Relaxed structures from a DFT study of Mn at the Σ5 (210)[001] symmetric tilt grain boundary in fcc Rh

They can include metastable forms and reference structures, such as a clean host or a free molecule. Learned potentials proposed many of the starting structures, and made any amorphous part.

A periodic cell (MnRh149, net moment 2.2 μB), relaxed in r2SCAN with the first 25 atoms held:
150
Lattice="9.5015 -4.2492 0 0 8.4984 0 0 0 26.248" pbc="T T T"
Rh 6.651 -1.635 1.146
Rh 0.95 2.614 1.146
Rh 4.751 2.614 1.146
Rh 8.551 2.614 1.146
Rh 2.85 6.863 1.146
Rh 8.551 -3.368 1.787
Rh 2.85 0.881 1.787
Rh 6.651 0.881 1.787
Rh 0.95 5.13 1.787
Rh 4.751 5.13 1.787
Rh 8.551 -3.421 24.378
Rh 2.85 0.828 24.378
Rh 6.651 0.828 24.378
Rh 0.95 5.077 24.378
Rh 4.751 5.077 24.378
Rh 6.651 -1.704 25.025
Rh 0.95 2.545 25.025
Rh 4.751 2.545 25.025
Rh 8.551 2.545 25.025
Rh 2.85 6.794 25.025
Rh 0.95 0.021 26.214
Rh 4.751 0.021 26.214
Rh 8.551 0.021 26.214
Rh 2.85 4.27 26.214
Rh 6.651 4.27 26.214
Rh 4.751 -0.819 2.694
Rh 8.552 -0.82 2.696
Rh 2.85 3.429 2.695
Rh 6.652 3.43 2.695
Rh 0.95 7.678 2.695
Rh 6.651 -2.542 3.579
Rh 0.95 1.707 3.58
Rh 4.75 1.707 3.579
Rh 8.552 1.706 3.58
Rh 2.85 5.955 3.58
Rh 2.85 0.022 4.38
Rh 6.651 0.022 4.38
Rh 0.95 4.27 4.384
Rh 4.751 4.271 4.38
Rh 8.551 4.271 4.38
Rh 4.75 -1.684 5.249
Rh 6.651 2.565 5.249
Rh 8.551 -1.684 5.251
Rh 2.849 2.565 5.25
Rh 0.95 6.814 5.25
Rh 0.95 0.869 6.13
Rh 4.751 0.869 6.129
Rh 8.552 0.868 6.131
Rh 2.85 5.117 6.131
Rh 6.652 5.119 6.129
Rh 2.85 -0.821 6.916
Rh 6.65 -0.821 6.917
Rh 0.95 3.426 6.925
Rh 4.751 3.429 6.917
Rh 8.552 3.429 6.916
Rh 8.552 -2.52 7.802
Rh 2.851 1.73 7.802
Rh 6.652 1.73 7.797
Rh 0.951 5.979 7.799
Rh 4.751 5.979 7.797
Rh 0.95 0.027 8.671
Rh 4.748 0.026 8.666
Rh 8.551 0.024 8.674
Rh 2.851 4.273 8.673
Rh 6.654 4.276 8.666
Rh 6.651 -1.658 9.464
Rh 0.951 2.59 9.471
Rh 4.751 2.591 9.464
Rh 8.553 2.591 9.463
Rh 2.849 6.84 9.463
Rh 6.649 0.866 10.349
Rh 4.752 5.115 10.349
Rh 8.551 -3.388 10.363
Rh 2.85 0.862 10.363
Rh 0.95 5.108 10.355
Rh 4.752 -0.835 11.255
Rh 8.554 -0.839 11.274
Rh 2.848 3.41 11.273
Rh 6.649 3.414 11.254
Rh 0.95 7.66 11.268
Rh 6.647 -2.553 11.899
Rh 0.95 1.666 11.928
Rh 4.755 1.696 11.898
Rh 8.549 1.69 11.899
Rh 2.853 5.939 11.899
Rh 2.853 -0.014 13.078
Rh 6.644 -0.012 13.081
Rh 0.951 4.23 13.09
Rh 4.76 4.236 13.081
Rh 8.55 4.234 13.079
Rh 6.655 -2.584 14.266
Mn 0.949 1.728 14.275
Rh 4.745 1.665 14.266
Rh 8.544 1.669 14.267
Rh 2.856 5.918 14.267
Rh 4.751 -0.853 14.907
Rh 8.535 -0.852 14.907
Rh 2.867 3.397 14.907
Rh 6.652 3.396 14.907
Rh 0.951 7.641 14.909
Rh 8.558 -3.412 15.788
Rh 2.843 0.837 15.788
Rh 6.641 0.852 15.819
Rh 0.949 5.07 15.804
Rh 4.76 5.101 15.819
Rh 6.652 -1.692 16.698
Rh 0.949 2.555 16.686
Rh 4.749 2.557 16.698
Rh 8.553 2.564 16.697
Rh 2.848 6.813 16.697
Rh 0.95 0 17.48
Rh 4.756 -0.009 17.509
Rh 8.55 -0.009 17.493
Rh 2.852 4.24 17.493
Rh 6.645 4.24 17.509
Rh 8.554 -2.555 18.359
Rh 2.847 1.694 18.359
Rh 6.653 1.696 18.371
Rh 0.95 5.944 18.363
Rh 4.748 5.945 18.371
Rh 2.848 -0.859 19.246
Rh 6.648 -0.86 19.242
Rh 4.752 3.389 19.242
Rh 8.553 3.391 19.247
Rh 0.95 3.392 19.252
Rh 0.95 0.829 20.028
Rh 4.749 0.827 20.037
Rh 8.551 0.826 20.031
Rh 2.851 5.075 20.032
Rh 6.652 5.077 20.037
Rh 4.75 -1.727 20.919
Rh 8.549 -1.727 20.915
Rh 2.853 2.522 20.915
Rh 6.652 2.522 20.919
Rh 0.95 6.772 20.916
Rh 2.85 -0.026 21.786
Rh 6.651 -0.027 21.786
Rh 0.95 4.221 21.782
Rh 4.75 4.222 21.786
Rh 8.551 4.224 21.786
Rh 6.651 -2.593 22.583
Rh 0.95 1.654 22.584
Rh 4.751 1.656 22.583
Rh 8.552 1.656 22.583
Rh 2.85 5.905 22.583
Rh 4.751 -0.869 23.474
Rh 8.552 -0.87 23.472
Rh 2.851 3.379 23.472
Rh 6.651 3.38 23.473
Rh 0.951 7.629 23.473

A periodic cell (MnRh149, net moment 2.2 μB), relaxed in r2SCAN with the first 25 atoms held:
150
Lattice="9.5015 -4.2492 0 0 8.4984 0 0 0 26.248" pbc="T T T"
Rh 6.651 -1.635 1.146
Rh 0.95 2.614 1.146
Rh 4.751 2.614 1.146
Rh 8.551 2.614 1.146
Rh 2.85 6.863 1.146
Rh 8.551 -3.368 1.787
Rh 2.85 0.881 1.787
Rh 6.651 0.881 1.787
Rh 0.95 5.13 1.787
Rh 4.751 5.13 1.787
Rh 8.551 -3.421 24.378
Rh 2.85 0.828 24.378
Rh 6.651 0.828 24.378
Rh 0.95 5.077 24.378
Rh 4.751 5.077 24.378
Rh 6.651 -1.704 25.025
Rh 0.95 2.545 25.025
Rh 4.751 2.545 25.025
Rh 8.551 2.545 25.025
Rh 2.85 6.794 25.025
Rh 0.95 0.021 26.214
Rh 4.751 0.021 26.214
Rh 8.551 0.021 26.214
Rh 2.85 4.27 26.214
Rh 6.651 4.27 26.214
Rh 4.751 -0.815 2.693
Rh 8.551 -0.816 2.696
Rh 2.851 3.433 2.696
Rh 6.651 3.434 2.694
Rh 0.95 7.682 2.695
Rh 6.65 -2.536 3.579
Rh 0.95 1.711 3.578
Rh 4.751 1.713 3.579
Rh 8.552 1.713 3.58
Rh 2.849 5.962 3.58
Rh 2.85 0.031 4.381
Rh 6.651 0.029 4.381
Rh 0.95 4.277 4.385
Rh 4.75 4.279 4.381
Rh 8.551 4.28 4.381
Rh 4.749 -1.673 5.248
Rh 6.652 2.576 5.248
Rh 8.548 -1.674 5.253
Rh 2.852 2.575 5.253
Rh 0.949 6.826 5.251
Rh 0.95 0.884 6.135
Rh 4.75 0.882 6.126
Rh 8.551 0.881 6.132
Rh 2.851 5.13 6.131
Rh 6.652 5.132 6.126
Rh 2.848 -0.805 6.918
Rh 6.649 -0.807 6.922
Rh 0.95 3.444 6.915
Rh 4.753 3.443 6.922
Rh 8.553 3.444 6.918
Rh 8.554 -2.505 7.808
Rh 2.848 1.745 7.808
Rh 6.654 1.746 7.795
Rh 0.951 5.995 7.803
Rh 4.749 5.995 7.794
Rh 4.757 0.04 8.655
Rh 8.55 0.04 8.673
Rh 0.95 0.05 8.686
Rh 2.852 4.289 8.673
Rh 6.645 4.289 8.655
Rh 6.652 -1.644 9.466
Rh 0.95 2.604 9.482
Rh 4.75 2.606 9.466
Rh 8.553 2.612 9.466
Rh 2.848 6.861 9.466
Rh 6.641 0.897 10.346
Rh 4.761 5.146 10.345
Rh 8.556 -3.369 10.377
Rh 2.845 0.881 10.377
Rh 0.95 5.115 10.362
Rh 4.752 -0.812 11.258
Rh 8.534 -0.81 11.257
Rh 2.868 3.44 11.256
Rh 6.65 3.438 11.258
Rh 0.95 7.682 11.254
Rh 6.655 -2.531 11.904
Rh 4.746 1.718 11.904
Rh 8.545 1.72 11.902
Mn 0.95 1.769 11.892
Rh 2.857 5.968 11.902
Rh 2.855 -0.019 13.097
Rh 6.645 -0.013 13.096
Rh 0.951 4.228 13.086
Rh 4.759 4.237 13.096
Rh 8.548 4.231 13.097
Rh 0.949 1.625 14.238
Rh 6.647 -2.605 14.271
Rh 4.753 1.645 14.271
Rh 8.548 1.639 14.27
Rh 2.852 5.889 14.27
Rh 4.753 -0.877 14.91
Rh 8.554 -0.88 14.891
Rh 2.849 3.369 14.891
Rh 6.65 3.372 14.91
Rh 0.951 7.621 14.894
Rh 8.552 -3.431 15.802
Rh 2.848 0.818 15.802
Rh 6.649 0.821 15.816
Rh 0.95 5.064 15.809
Rh 4.751 5.07 15.816
Rh 6.651 -1.706 16.699
Rh 0.95 2.542 16.693
Rh 4.75 2.543 16.7
Rh 8.553 2.542 16.7
Rh 2.848 6.792 16.7
Rh 0.95 -0.022 17.494
Rh 4.748 -0.023 17.498
Rh 8.551 -0.025 17.492
Rh 2.85 4.224 17.492
Rh 6.654 4.226 17.499
Rh 8.551 -2.57 18.364
Rh 2.85 1.679 18.364
Rh 6.651 1.68 18.369
Rh 0.95 5.929 18.367
Rh 4.75 5.929 18.369
Rh 2.85 -0.874 19.248
Rh 6.65 -0.874 19.247
Rh 0.95 3.373 19.24
Rh 4.751 3.375 19.247
Rh 8.552 3.375 19.248
Rh 0.95 0.814 20.032
Rh 4.751 0.814 20.034
Rh 8.552 0.813 20.032
Rh 2.85 5.062 20.032
Rh 6.652 5.063 20.034
Rh 4.751 -1.737 20.918
Rh 8.552 -1.737 20.917
Rh 2.85 2.512 20.917
Rh 6.651 2.512 20.918
Rh 0.95 6.761 20.917
Rh 2.85 -0.035 21.787
Rh 6.651 -0.034 21.787
Rh 0.95 4.214 21.783
Rh 4.751 4.215 21.787
Rh 8.552 4.215 21.787
Rh 6.651 -2.6 22.583
Rh 0.95 1.649 22.582
Rh 4.751 1.65 22.583
Rh 8.552 1.649 22.582
Rh 2.85 5.898 22.582
Rh 4.751 -0.873 23.473
Rh 8.552 -0.874 23.471
Rh 2.851 3.376 23.472
Rh 6.652 3.376 23.473
Rh 0.95 7.625 23.472

A periodic cell (MnRh149, net moment 2.3 μB), relaxed in r2SCAN with the first 25 atoms held:
150
Lattice="9.5015 -4.2492 0 0 8.4984 0 0 0 26.248" pbc="T T T"
Rh 6.651 -1.635 1.146
Rh 0.95 2.614 1.146
Rh 4.751 2.614 1.146
Rh 8.551 2.614 1.146
Rh 2.85 6.863 1.146
Rh 8.551 -3.368 1.787
Rh 2.85 0.881 1.787
Rh 6.651 0.881 1.787
Rh 0.95 5.13 1.787
Rh 4.751 5.13 1.787
Rh 8.551 -3.421 24.378
Rh 2.85 0.828 24.378
Rh 6.651 0.828 24.378
Rh 0.95 5.077 24.378
Rh 4.751 5.077 24.378
Rh 6.651 -1.704 25.025
Rh 0.95 2.545 25.025
Rh 4.751 2.545 25.025
Rh 8.551 2.545 25.025
Rh 2.85 6.794 25.025
Rh 0.95 0.021 26.214
Rh 4.751 0.021 26.214
Rh 8.551 0.021 26.214
Rh 2.85 4.27 26.214
Rh 6.651 4.27 26.214
Rh 4.751 -0.818 2.693
Rh 8.552 -0.818 2.694
Rh 2.851 3.431 2.693
Rh 6.651 3.431 2.694
Rh 0.95 7.68 2.693
Rh 6.651 -2.54 3.579
Rh 0.95 1.709 3.579
Rh 4.751 1.709 3.579
Rh 8.551 1.71 3.579
Rh 2.85 5.958 3.579
Rh 2.85 0.025 4.378
Rh 6.651 0.025 4.378
Rh 0.95 4.274 4.379
Rh 4.75 4.275 4.379
Rh 8.551 4.275 4.378
Rh 4.75 -1.679 5.248
Rh 8.551 -1.679 5.248
Rh 2.85 2.57 5.248
Rh 6.65 2.57 5.248
Rh 0.95 6.819 5.248
Rh 0.95 0.875 6.128
Rh 4.751 0.875 6.128
Rh 8.552 0.875 6.128
Rh 2.851 5.124 6.128
Rh 6.651 5.124 6.128
Rh 2.85 -0.813 6.914
Rh 6.651 -0.814 6.913
Rh 0.95 3.435 6.915
Rh 4.75 3.435 6.915
Rh 8.551 3.435 6.913
Rh 8.552 -2.512 7.797
Rh 2.851 1.737 7.798
Rh 6.651 1.737 7.797
Rh 0.95 5.987 7.797
Rh 4.752 5.987 7.797
Rh 0.949 0.034 8.666
Rh 4.751 0.034 8.666
Rh 8.551 0.034 8.666
Rh 2.85 4.284 8.667
Rh 6.652 4.283 8.666
Rh 6.654 -1.65 9.461
Rh 0.949 2.601 9.462
Rh 4.751 2.601 9.462
Rh 8.549 2.599 9.461
Rh 2.85 6.849 9.461
Rh 8.552 -3.375 10.354
Rh 2.85 0.869 10.353
Rh 6.65 0.874 10.354
Rh 0.948 5.123 10.351
Rh 4.752 5.123 10.351
Rh 4.755 -0.829 11.258
Rh 8.556 -0.828 11.259
Rh 2.85 3.419 11.258
Rh 6.646 3.422 11.259
Rh 0.946 7.67 11.258
Rh 6.65 -2.54 11.902
Rh 0.958 1.699 11.904
Rh 4.743 1.699 11.903
Rh 8.553 1.71 11.901
Rh 2.85 5.945 11.897
Rh 2.851 -0.027 13.071
Rh 6.658 -0.01 13.088
Rh 0.95 4.237 13.09
Rh 4.753 4.236 13.091
Rh 8.546 4.239 13.088
Rh 6.661 -2.612 14.272
Rh 0.961 1.645 14.277
Rh 4.738 1.645 14.277
Rh 8.539 1.637 14.272
Rh 2.85 5.915 14.268
Rh 4.754 -0.866 14.902
Rh 8.55 -0.876 14.911
Rh 2.85 3.384 14.907
Rh 6.653 3.373 14.912
Rh 0.948 7.633 14.903
Rh 8.566 -3.424 15.815
Mn 2.85 0.808 15.801
Rh 6.635 0.825 15.815
Rh 0.95 5.077 15.813
Rh 4.75 5.077 15.813
Rh 6.652 -1.7 16.701
Rh 0.955 2.548 16.701
Rh 4.746 2.549 16.701
Rh 8.55 2.549 16.701
Rh 2.85 6.802 16.695
Rh 0.955 -0.016 17.498
Rh 4.746 -0.017 17.498
Rh 8.544 -0.009 17.501
Rh 2.85 4.217 17.5
Rh 6.658 4.241 17.501
Rh 8.552 -2.564 18.369
Rh 2.85 1.691 18.366
Rh 6.65 1.685 18.369
Rh 0.951 5.934 18.366
Rh 4.749 5.934 18.366
Rh 2.85 -0.862 19.242
Rh 6.653 -0.87 19.253
Rh 0.949 3.379 19.251
Rh 4.751 3.38 19.251
Rh 8.549 3.379 19.253
Rh 0.95 0.821 20.034
Rh 4.751 0.821 20.034
Rh 8.551 0.82 20.038
Rh 2.851 5.069 20.033
Rh 6.651 5.069 20.038
Rh 4.749 -1.731 20.916
Rh 8.55 -1.732 20.916
Rh 2.851 2.52 20.93
Rh 6.653 2.517 20.916
Rh 0.952 6.767 20.916
Rh 2.85 -0.028 21.785
Rh 6.651 -0.031 21.79
Rh 0.948 4.22 21.788
Rh 4.752 4.22 21.788
Rh 8.551 4.219 21.79
Rh 6.651 -2.597 22.585
Rh 0.948 1.652 22.585
Rh 4.754 1.652 22.585
Rh 8.552 1.653 22.585
Rh 2.851 5.903 22.583
Rh 4.751 -0.871 23.473
Rh 8.552 -0.871 23.474
Rh 2.851 3.376 23.469
Rh 6.651 3.378 23.474
Rh 0.95 7.627 23.473

A periodic cell (MnRh149, net moment 2.3 μB), relaxed in r2SCAN with the first 25 atoms held:
150
Lattice="9.5015 -4.2492 0 0 8.4984 0 0 0 26.248" pbc="T T T"
Rh 6.651 -1.635 1.146
Rh 0.95 2.614 1.146
Rh 4.751 2.614 1.146
Rh 8.551 2.614 1.146
Rh 2.85 6.863 1.146
Rh 8.551 -3.368 1.787
Rh 2.85 0.881 1.787
Rh 6.651 0.881 1.787
Rh 0.95 5.13 1.787
Rh 4.751 5.13 1.787
Rh 8.551 -3.421 24.378
Rh 2.85 0.828 24.378
Rh 6.651 0.828 24.378
Rh 0.95 5.077 24.378
Rh 4.751 5.077 24.378
Rh 6.651 -1.704 25.025
Rh 0.95 2.545 25.025
Rh 4.751 2.545 25.025
Rh 8.551 2.545 25.025
Rh 2.85 6.794 25.025
Rh 0.95 0.021 26.214
Rh 4.751 0.021 26.214
Rh 8.551 0.021 26.214
Rh 2.85 4.27 26.214
Rh 6.651 4.27 26.214
Rh 4.751 -0.816 2.694
Rh 8.552 -0.817 2.693
Rh 2.85 3.431 2.698
Rh 6.651 3.432 2.693
Rh 0.95 7.682 2.694
Rh 6.65 -2.538 3.578
Rh 0.947 1.71 3.577
Rh 4.753 1.71 3.578
Rh 8.552 1.711 3.578
Rh 2.85 5.962 3.579
Rh 2.85 0.029 4.382
Rh 6.651 0.027 4.377
Rh 0.948 4.277 4.379
Rh 4.752 4.277 4.379
Rh 8.55 4.276 4.378
Rh 2.85 2.576 5.236
Rh 4.748 -1.676 5.251
Rh 8.549 -1.677 5.252
Rh 6.652 2.572 5.252
Rh 0.951 6.822 5.251
Rh 0.95 0.878 6.129
Rh 4.751 0.878 6.129
Rh 8.552 0.878 6.125
Rh 2.85 5.126 6.131
Rh 6.651 5.127 6.125
Rh 2.85 -0.807 6.922
Rh 6.653 -0.814 6.912
Rh 0.949 3.435 6.914
Rh 4.751 3.435 6.914
Rh 8.549 3.435 6.912
Rh 8.553 -2.511 7.798
Rh 2.851 1.744 7.8
Rh 6.65 1.738 7.798
Rh 0.952 5.987 7.801
Rh 4.75 5.987 7.801
Rh 0.955 0.036 8.668
Rh 4.746 0.036 8.668
Rh 8.545 0.044 8.664
Rh 2.85 4.269 8.665
Rh 6.657 4.293 8.664
Rh 6.652 -1.648 9.463
Rh 0.956 2.6 9.463
Rh 4.745 2.6 9.463
Rh 8.55 2.601 9.463
Rh 2.85 6.853 9.469
Rh 8.566 -3.376 10.349
Rh 6.636 0.873 10.349
Mn 2.851 0.859 10.37
Rh 0.949 5.125 10.353
Rh 4.751 5.125 10.353
Rh 4.754 -0.821 11.262
Rh 8.55 -0.83 11.252
Rh 2.85 3.43 11.257
Rh 6.652 3.419 11.252
Rh 0.947 7.678 11.262
Rh 6.663 -2.557 11.898
Rh 0.958 1.7 11.894
Rh 4.743 1.701 11.894
Rh 8.539 1.692 11.898
Rh 2.85 5.97 11.903
Rh 2.851 -0.026 13.104
Rh 6.66 -0.011 13.088
Rh 0.949 4.236 13.086
Rh 4.754 4.236 13.086
Rh 8.545 4.237 13.088
Rh 6.649 -2.597 14.27
Rh 0.956 1.643 14.267
Rh 4.743 1.643 14.267
Rh 8.551 1.652 14.27
Rh 2.85 5.889 14.272
Rh 4.756 -0.876 14.906
Rh 8.556 -0.874 14.906
Rh 2.851 3.372 14.906
Rh 6.647 3.375 14.906
Rh 0.946 7.623 14.906
Rh 8.552 -3.424 15.813
Rh 2.85 0.82 15.812
Rh 6.65 0.825 15.813
Rh 0.948 5.074 15.814
Rh 4.751 5.074 15.814
Rh 6.653 -1.702 16.703
Rh 0.949 2.547 16.702
Rh 4.751 2.548 16.702
Rh 8.549 2.547 16.703
Rh 2.85 6.796 16.702
Rh 0.95 -0.019 17.499
Rh 4.751 -0.019 17.499
Rh 8.551 -0.02 17.5
Rh 2.85 4.23 17.499
Rh 6.652 4.229 17.5
Rh 8.551 -2.566 18.37
Rh 2.85 1.683 18.369
Rh 6.65 1.683 18.369
Rh 0.949 5.933 18.37
Rh 4.751 5.933 18.37
Rh 2.85 -0.87 19.25
Rh 0.95 3.378 19.249
Rh 4.75 3.378 19.249
Rh 6.651 -0.871 19.252
Rh 8.551 3.379 19.252
Rh 0.95 0.817 20.035
Rh 4.751 0.817 20.035
Rh 8.552 0.817 20.036
Rh 2.851 5.066 20.035
Rh 6.651 5.066 20.035
Rh 4.751 -1.735 20.919
Rh 8.552 -1.735 20.919
Rh 2.851 2.514 20.92
Rh 6.651 2.514 20.919
Rh 0.95 6.764 20.919
Rh 2.85 -0.033 21.789
Rh 6.651 -0.033 21.789
Rh 0.95 4.217 21.788
Rh 4.75 4.217 21.788
Rh 8.551 4.217 21.789
Rh 6.651 -2.598 22.584
Rh 0.95 1.651 22.584
Rh 4.751 1.651 22.584
Rh 8.552 1.651 22.584
Rh 2.851 5.9 22.584
Rh 4.751 -0.873 23.474
Rh 8.552 -0.872 23.474
Rh 2.851 3.377 23.474
Rh 6.651 3.377 23.473
Rh 0.951 7.626 23.474

A periodic cell (MnRh149, net moment 2.1 μB), relaxed in r2SCAN with the first 25 atoms held:
150
Lattice="9.5015 -4.2492 0 0 8.4984 0 0 0 26.248" pbc="T T T"
Rh 6.651 -1.635 1.146
Rh 0.95 2.614 1.146
Rh 4.751 2.614 1.146
Rh 8.551 2.614 1.146
Rh 2.85 6.863 1.146
Rh 8.551 -3.368 1.787
Rh 2.85 0.881 1.787
Rh 6.651 0.881 1.787
Rh 0.95 5.13 1.787
Rh 4.751 5.13 1.787
Rh 8.551 -3.421 24.378
Rh 2.85 0.828 24.378
Rh 6.651 0.828 24.378
Rh 0.95 5.077 24.378
Rh 4.751 5.077 24.378
Rh 6.651 -1.704 25.025
Rh 0.95 2.545 25.025
Rh 4.751 2.545 25.025
Rh 8.551 2.545 25.025
Rh 2.85 6.794 25.025
Rh 0.95 0.021 26.214
Rh 4.751 0.021 26.214
Rh 8.551 0.021 26.214
Rh 2.85 4.27 26.214
Rh 6.651 4.27 26.214
Rh 4.751 -0.818 2.693
Rh 8.552 -0.818 2.693
Rh 2.851 3.432 2.693
Rh 6.651 3.431 2.694
Rh 0.95 7.681 2.694
Rh 6.651 -2.54 3.579
Rh 0.95 1.71 3.579
Rh 4.751 1.71 3.579
Rh 8.551 1.71 3.579
Rh 2.85 5.959 3.579
Rh 2.85 0.026 4.379
Rh 6.651 0.026 4.379
Rh 0.95 4.275 4.378
Rh 4.75 4.275 4.379
Rh 8.551 4.275 4.379
Rh 4.75 -1.679 5.248
Rh 8.551 -1.679 5.248
Rh 2.85 2.57 5.248
Rh 6.65 2.57 5.248
Rh 0.95 6.819 5.248
Rh 0.95 0.875 6.128
Rh 4.751 0.875 6.128
Rh 8.552 0.875 6.128
Rh 2.85 5.124 6.128
Rh 6.651 5.125 6.128
Rh 2.85 -0.814 6.914
Rh 6.651 -0.814 6.915
Rh 0.95 3.435 6.916
Rh 4.751 3.435 6.915
Rh 8.551 3.435 6.914
Rh 8.553 -2.511 7.797
Rh 2.85 1.738 7.797
Rh 6.652 1.738 7.797
Rh 0.951 5.987 7.797
Rh 4.751 5.987 7.797
Rh 0.95 0.034 8.666
Rh 4.751 0.035 8.664
Rh 8.553 0.033 8.667
Rh 2.849 4.283 8.667
Rh 6.651 4.284 8.665
Rh 6.652 -1.649 9.463
Rh 0.95 2.597 9.471
Rh 4.75 2.6 9.463
Rh 8.552 2.6 9.461
Rh 2.851 6.85 9.462
Rh 6.652 0.874 10.348
Rh 4.749 5.123 10.348
Rh 8.55 -3.375 10.352
Rh 2.851 0.874 10.351
Rh 0.95 5.125 10.353
Rh 4.751 -0.828 11.256
Rh 8.55 -0.826 11.261
Rh 2.852 3.424 11.261
Rh 6.651 3.421 11.256
Rh 0.95 7.674 11.259
Rh 6.65 -2.55 11.9
Rh 0.95 1.706 11.902
Rh 4.752 1.699 11.9
Rh 8.551 1.705 11.902
Rh 2.851 5.955 11.902
Rh 2.858 -0.012 13.086
Rh 6.647 -0.006 13.075
Rh 0.951 4.235 13.098
Rh 4.757 4.243 13.075
Rh 8.546 4.237 13.085
Rh 6.647 -2.591 14.27
Rh 0.95 1.665 14.283
Rh 4.754 1.658 14.27
Rh 8.547 1.656 14.273
Rh 2.853 5.905 14.273
Rh 4.759 -0.87 14.905
Rh 8.552 -0.865 14.906
Rh 2.852 3.384 14.906
Rh 6.644 3.379 14.904
Rh 0.951 7.65 14.908
Rh 8.554 -3.415 15.813
Rh 2.847 0.834 15.813
Rh 6.649 0.833 15.818
Rh 0.95 5.079 15.813
Rh 4.752 5.082 15.817
Rh 6.661 -1.695 16.704
Mn 0.95 2.561 16.709
Rh 4.741 2.554 16.704
Rh 8.55 2.555 16.703
Rh 2.851 6.804 16.703
Rh 0.95 -0.014 17.499
Rh 4.751 -0.011 17.5
Rh 8.548 -0.015 17.497
Rh 2.854 4.234 17.497
Rh 6.651 4.238 17.5
Rh 8.553 -2.563 18.365
Rh 2.849 1.687 18.365
Rh 6.644 1.698 18.374
Rh 0.95 5.92 18.367
Rh 4.759 5.948 18.374
Rh 2.85 -0.868 19.249
Rh 6.651 -0.871 19.249
Rh 0.95 3.385 19.236
Rh 4.751 3.378 19.249
Rh 8.552 3.381 19.248
Rh 0.951 0.827 20.026
Rh 4.757 0.816 20.045
Rh 8.55 0.817 20.033
Rh 2.852 5.066 20.033
Rh 6.646 5.066 20.045
Rh 4.75 -1.732 20.923
Rh 8.553 -1.732 20.916
Rh 2.849 2.518 20.916
Rh 6.653 2.518 20.923
Rh 0.95 6.766 20.917
Rh 2.849 -0.029 21.787
Rh 6.65 -0.031 21.783
Rh 0.95 4.223 21.797
Rh 4.751 4.218 21.783
Rh 8.553 4.22 21.787
Rh 6.652 -2.597 22.586
Rh 0.95 1.656 22.581
Rh 4.75 1.652 22.587
Rh 8.551 1.653 22.584
Rh 2.852 5.903 22.584
Rh 4.751 -0.87 23.475
Rh 8.55 -0.871 23.473
Rh 2.853 3.379 23.473
Rh 6.651 3.379 23.475
Rh 0.951 7.629 23.474
